Relaxed structures: I4/mmm CsAuCl3(001) on P4/nmm WO3(001)

1 cell of CsAuCl3(001) on 2 of WO3(001), with [010] along [110]; the film is strained by +2.4% and +2.4% in the plane and −0.5% along its normal. The learned potential PET-MAD placed the film on the substrate, for up to three pairs of terminations. DFT then relaxed up to 6 Å on each side of the interface, with the rest of the substrate held and the rest of the film rigid, and the same atoms of each slab alone.

The interface (10 Au, 30 Cl, 10 Cs, 72 O and 24 W atoms), relaxed in r2SCAN+rVV10:
146
Lattice="5.3025 5.3025 0 -5.3025 5.3025 0 0 0 64.8" pbc="T T F"
O 0 2.65 6.622
O 0 7.953 6.622
W 0.006 2.653 8.307
W 0.006 7.955 8.307
O -3.957 4.006 8.572
O -1.36 3.998 8.572
O 1.346 4.006 8.572
O 3.942 3.998 8.572
O -3.952 6.601 8.582
O -1.353 6.601 8.583
O 1.351 6.601 8.582
O 3.949 6.601 8.583
W -2.647 5.304 8.998
W 2.656 5.304 8.998
O -0.003 2.655 10.63
O -0.003 7.958 10.63
O -2.65 5.3 10.716
O 2.653 5.3 10.716
W 0 2.651 12.384
W 0 7.954 12.384
O -1.326 1.326 12.641
O 1.326 1.326 12.641
O -3.977 3.977 12.641
O -1.326 3.977 12.641
O 1.326 3.977 12.641
O 3.977 3.977 12.641
O -1.326 6.628 12.641
O 1.326 6.628 12.641
W -2.651 5.303 12.897
W 2.651 5.303 12.897
O 0 2.651 14.552
O 0 7.954 14.552
O -2.651 5.303 14.65
O 2.651 5.303 14.65
W 0 2.651 16.305
W 0 7.954 16.305
O -1.326 1.326 16.561
O 1.326 1.326 16.561
O -3.977 3.977 16.561
O -1.326 3.977 16.561
O 1.326 3.977 16.561
O 3.977 3.977 16.561
O -1.326 6.628 16.561
O 1.326 6.628 16.561
W -2.651 5.303 16.818
W 2.651 5.303 16.818
O 0 2.651 18.472
O 0 7.954 18.472
O -2.651 5.303 18.571
O 2.651 5.303 18.571
W 0 2.651 20.225
W 0 7.954 20.225
O -1.326 1.326 20.482
O 1.326 1.326 20.482
O -3.977 3.977 20.482
O -1.326 3.977 20.482
O 1.326 3.977 20.482
O 3.977 3.977 20.482
O -1.326 6.628 20.482
O 1.326 6.628 20.482
W -2.651 5.303 20.738
W 2.651 5.303 20.738
O 0 2.651 22.392
O 0 7.954 22.392
O -2.651 5.303 22.491
O 2.651 5.303 22.491
W 0 2.651 24.145
W 0 7.954 24.145
O -1.326 1.326 24.402
O 1.326 1.326 24.402
O -3.977 3.977 24.402
O -1.326 3.977 24.402
O 1.326 3.977 24.402
O 3.977 3.977 24.402
O -1.326 6.628 24.402
O 1.326 6.628 24.402
W -2.654 5.301 24.69
W 2.654 5.304 24.69
O -0.024 2.581 26.34
O 0.025 8.02 26.34
O -2.656 5.304 26.433
O 2.655 5.303 26.433
W -0.036 2.598 28.064
W 0.037 8.006 28.065
O 1.3 3.915 28.434
O -1.278 3.958 28.449
O 1.278 6.646 28.449
O -1.301 6.689 28.436
O -1.339 1.347 28.512
O 1.292 1.328 28.503
O -1.293 9.275 28.503
O 1.339 9.257 28.51
W 2.598 5.254 28.751
W -2.596 5.351 28.752
O -2.502 5.314 30.436
O 2.503 5.285 30.436
Cl 0 10.58 31.782
Cs 2.653 7.945 32.084
Au 0.001 10.584 34.08
Au 0.003 5.283 34.245
Cl 0.012 2.946 34.253
Cl -2.336 5.288 34.28
Cl 2.34 5.28 34.27
Cl -0.007 7.62 34.254
Cl 0.001 10.586 36.389
Cs -2.649 7.935 36.837
Cs 2.654 7.934 36.927
Cl 0.005 5.282 37.259
Cl 0.02 2.339 39.556
Cl -2.938 5.269 39.563
Au 0.004 5.285 39.559
Cl 2.947 5.296 39.562
Cl -0.01 8.228 39.556
Au 0.004 10.587 39.558
Cl 0.004 5.285 41.858
Cs -2.649 7.938 42.24
Cs 2.654 7.938 42.238
Cl 0.005 10.584 42.623
Cl -0.01 2.925 44.92
Cl -2.356 5.296 44.926
Au 0.004 5.284 44.922
Cl 2.364 5.269 44.927
Cl 0.02 7.642 44.92
Au 0.004 10.588 44.923
Cl 0.004 10.587 47.222
Cs -2.648 7.938 47.602
Cs 2.653 7.938 47.604
Cl 0.005 5.282 47.987
Cl 0.02 2.339 50.284
Cl -2.938 5.269 50.291
Au 0.004 5.285 50.287
Cl 2.947 5.296 50.291
Cl -0.01 8.228 50.284
Au 0.004 10.587 50.286
Cl 0.004 5.285 52.586
Cs 2.655 7.935 52.906
Cs -2.651 7.934 52.992
Cl 0.012 10.575 53.456
Cl 0.001 2.928 55.611
Cl -2.346 5.28 55.622
Au 0.006 5.281 55.632
Cl 2.358 5.28 55.614
Cl 0.01 7.633 55.614
Au 0.01 10.582 55.767
Cs 2.657 7.933 57.796
Cl 0.004 10.581 58.074

The strained slab of I4/mmm CsAuCl3(001) alone (10 Au, 30 Cl and 10 Cs atoms), relaxed in r2SCAN+rVV10:
50
Lattice="5.3025 5.3025 0 -5.3025 5.3025 0 0 0 40.32" pbc="T T F"
Cl 0.008 10.582 7.025
Cs 2.659 7.931 7.3
Au 0.009 10.581 9.324
Cl 0.008 2.941 9.488
Cl -2.331 5.282 9.485
Au 0.008 5.279 9.48
Cl 2.346 5.277 9.487
Cl 0.007 7.618 9.485
Cl 0.01 10.579 11.633
Cs -2.645 7.933 12.089
Cs 2.658 7.933 12.176
Cl 0.008 5.28 12.497
Cl 0.022 2.338 14.794
Cl -2.936 5.268 14.801
Au 0.007 5.284 14.797
Cl 2.949 5.295 14.801
Cl -0.008 8.226 14.795
Au 0.006 10.586 14.797
Cl 0.006 5.283 17.097
Cs -2.647 7.937 17.479
Cs 2.657 7.936 17.477
Cl 0.008 10.583 17.861
Cl -0.008 2.924 20.159
Cl -2.353 5.295 20.165
Au 0.006 5.283 20.161
Cl 2.367 5.268 20.166
Cl 0.022 7.641 20.158
Au 0.007 10.586 20.161
Cl 0.006 10.586 22.461
Cs -2.646 7.936 22.841
Cs 2.656 7.937 22.842
Cl 0.008 5.28 23.225
Cl 0.022 2.338 25.522
Cl -2.936 5.268 25.53
Au 0.007 5.284 25.525
Cl 2.949 5.295 25.529
Cl -0.008 8.226 25.523
Au 0.006 10.586 25.525
Cl 0.006 5.283 27.825
Cs 2.657 7.934 28.145
Cs -2.648 7.933 28.231
Cl 0.015 10.574 28.695
Cl 0.003 2.927 30.85
Cl -2.343 5.279 30.86
Au 0.008 5.28 30.87
Cl 2.361 5.279 30.852
Cl 0.012 7.631 30.852
Au 0.013 10.581 31.006
Cs 2.659 7.932 33.035
Cl 0.006 10.58 33.312
